Relaxed crystal structures

NiSi9 (P63/mmc), relaxed in r2SCAN:
{"group": "P6_3/mmc", "cell": {"a": 11.292, "c": 3.737}, "sites": [["Ni", "2c", "1/3", "2/3", 0.25], ["Si", "6h", 0.592, 0.184, 0.25], ["Si", "12j", 0.3505, 0.0705, 0.25]]}

NiSi9 (R-3m), relaxed in r2SCAN:
{"group": "R-3m", "cell": {"a": 3.844, "c": 86.276}, "sites": [["Ni", "6c", 0, 0, 0.3174], ["Si", "6c", 0, 0, 0.3442], ["Si", "6c", 0, 0, 0.0255], ["Si", "6c", 0, 0, 0.0527], ["Si", "6c", 0, 0, 0.2715], ["Si", "6c", 0, 0, 0.2441], ["Si", "6c", 0, 0, 0.4317], ["Si", "6c", 0, 0, 0.459], ["Si", "6c", 0, 0, 0.1348], ["Si", "6c", 0, 0, 0.1621]]}

NiSi9 (Cmcm), relaxed in r2SCAN:
{"group": "Cmcm", "cell": {"a": 3.837, "b": 50.942, "c": 3.842}, "sites": [["Ni", "4c", 0, 0.2259, 0.25], ["Si", "4c", 0, 0.7503, 0.25], ["Si", "4c", 0, 0.0134, 0.25], ["Si", "4c", 0, 0.5402, 0.25], ["Si", "4c", 0, 0.4331, 0.25], ["Si", "4c", 0, 0.9063, 0.25], ["Si", "4c", 0, 0.1205, 0.25], ["Si", "4c", 0, 0.6473, 0.25], ["Si", "4c", 0, 0.3258, 0.25], ["Si", "4c", 0, 0.7996, 0.25]]}

NiSi9 (P-3m1), relaxed in r2SCAN:
{"group": "P-3m1", "cell": {"a": 3.833, "c": 27.797}, "sites": [["Ni", "2d", "2/3", "1/3", 0.0556], ["Si", "2d", "1/3", "2/3", 0.0277], ["Si", "2c", 0, 0, 0.0825], ["Si", "2d", "2/3", "1/3", 0.1425], ["Si", "2d", "1/3", "2/3", 0.1745], ["Si", "2d", "1/3", "2/3", 0.2593], ["Si", "2c", 0, 0, 0.2877], ["Si", "2c", 0, 0, 0.3725], ["Si", "2d", "2/3", "1/3", 0.401], ["Si", "2d", "2/3", "1/3", 0.4858]]}

NiSi9 (P-3), relaxed in r2SCAN:
{"group": "P-3", "cell": {"a": 6.669, "c": 9.671}, "sites": [["Ni", "2d", "1/3", "2/3", 0.4818], ["Si", "2c", 0, 0, 0.1209], ["Si", "2d", "1/3", "2/3", 0.1237], ["Si", "2d", "1/3", "2/3", 0.8782], ["Si", "6g", 0.3318, 0.0008, 0.2032], ["Si", "6g", 0.3307, 0.0067, 0.4474]]}

NiSi9 (P-3m1), relaxed in r2SCAN:
{"group": "P-3m1", "cell": {"a": 3.833, "c": 113.64}, "sites": [["Ni", "2d", "2/3", "1/3", 0.0137], ["Ni", "2c", 0, 0, 0.0409], ["Ni", "2d", "1/3", "2/3", 0.068], ["Ni", "2d", "2/3", "1/3", 0.0943], ["Si", "2d", "1/3", "2/3", 0.0068], ["Si", "2c", 0, 0, 0.0204], ["Si", "2d", "2/3", "1/3", 0.0341], ["Si", "2d", "1/3", "2/3", 0.0476], ["Si", "2c", 0, 0, 0.0615], ["Si", "2d", "2/3", "1/3", 0.0747], ["Si", "2d", "1/3", "2/3", 0.0893], ["Si", "2c", 0, 0, 0.1017], ["Si", "2c", 0, 0, 0.1223], ["Si", "2d", "1/3", "2/3", 0.1292], ["Si", "2d", "1/3", "2/3", 0.15], ["Si", "2d", "2/3", "1/3", 0.157], ["Si", "2d", "2/3", "1/3", 0.1777], ["Si", "2c", 0, 0, 0.1847], ["Si", "2c", 0, 0, 0.2054], ["Si", "2d", "1/3", "2/3", 0.2124], ["Si", "2d", "1/3", "2/3", 0.2331], ["Si", "2d", "2/3", "1/3", 0.2401], ["Si", "2d", "2/3", "1/3", 0.2608], ["Si", "2c", 0, 0, 0.2678], ["Si", "2c", 0, 0, 0.2885], ["Si", "2d", "1/3", "2/3", 0.2955], ["Si", "2d", "1/3", "2/3", 0.3163], ["Si", "2d", "2/3", "1/3", 0.3232], ["Si", "2d", "2/3", "1/3", 0.344], ["Si", "2c", 0, 0, 0.3509], ["Si", "2c", 0, 0, 0.3717], ["Si", "2d", "1/3", "2/3", 0.3786], ["Si", "2d", "1/3", "2/3", 0.3994], ["Si", "2d", "2/3", "1/3", 0.4064], ["Si", "2d", "2/3", "1/3", 0.4271], ["Si", "2c", 0, 0, 0.4341], ["Si", "2c", 0, 0, 0.4548], ["Si", "2d", "1/3", "2/3", 0.4618], ["Si", "2d", "1/3", "2/3", 0.4827], ["Si", "2c", 0, 0, 0.4896]]}

CoSi9 (R-3m), relaxed in r2SCAN:
{"group": "R-3m", "cell": {"a": 3.844, "c": 85.798}, "sites": [["Co", "6c", 0, 0, 0.3173], ["Si", "6c", 0, 0, 0.3436], ["Si", "6c", 0, 0, 0.0245], ["Si", "6c", 0, 0, 0.0521], ["Si", "6c", 0, 0, 0.2721], ["Si", "6c", 0, 0, 0.2446], ["Si", "6c", 0, 0, 0.4313], ["Si", "6c", 0, 0, 0.4588], ["Si", "6c", 0, 0, 0.1346], ["Si", "6c", 0, 0, 0.1621]]}

CoSi9 (P-3m1), relaxed in r2SCAN:
{"group": "P-3m1", "cell": {"a": 3.821, "c": 27.769}, "sites": [["Co", "2d", "2/3", "1/3", 0.0567], ["Si", "2d", "1/3", "2/3", 0.0271], ["Si", "2c", 0, 0, 0.0739], ["Si", "2d", "2/3", "1/3", 0.1416], ["Si", "2d", "1/3", "2/3", 0.174], ["Si", "2d", "1/3", "2/3", 0.2586], ["Si", "2c", 0, 0, 0.2873], ["Si", "2c", 0, 0, 0.3721], ["Si", "2d", "2/3", "1/3", 0.4008], ["Si", "2d", "2/3", "1/3", 0.4857]]}

NiSi9 (R-3m), relaxed in r2SCAN:
{"group": "R-3m", "cell": {"a": 3.827, "c": 171.707}, "sites": [["Ni", "6c", 0, 0, 0.0263], ["Ni", "6c", 0, 0, 0.3422], ["Si", "6c", 0, 0, 0.0134], ["Si", "6c", 0, 0, 0.0496], ["Si", "6c", 0, 0, 0.0633], ["Si", "6c", 0, 0, 0.1047], ["Si", "6c", 0, 0, 0.1184], ["Si", "6c", 0, 0, 0.1782], ["Si", "6c", 0, 0, 0.192], ["Si", "6c", 0, 0, 0.2333], ["Si", "6c", 0, 0, 0.247], ["Si", "6c", 0, 0, 0.2883], ["Si", "6c", 0, 0, 0.3021], ["Si", "6c", 0, 0, 0.3287], ["Si", "6c", 0, 0, 0.3564], ["Si", "6c", 0, 0, 0.4013], ["Si", "6c", 0, 0, 0.415], ["Si", "6c", 0, 0, 0.4563], ["Si", "6c", 0, 0, 0.47], ["Si", "6c", 0, 0, 0.4932]]}
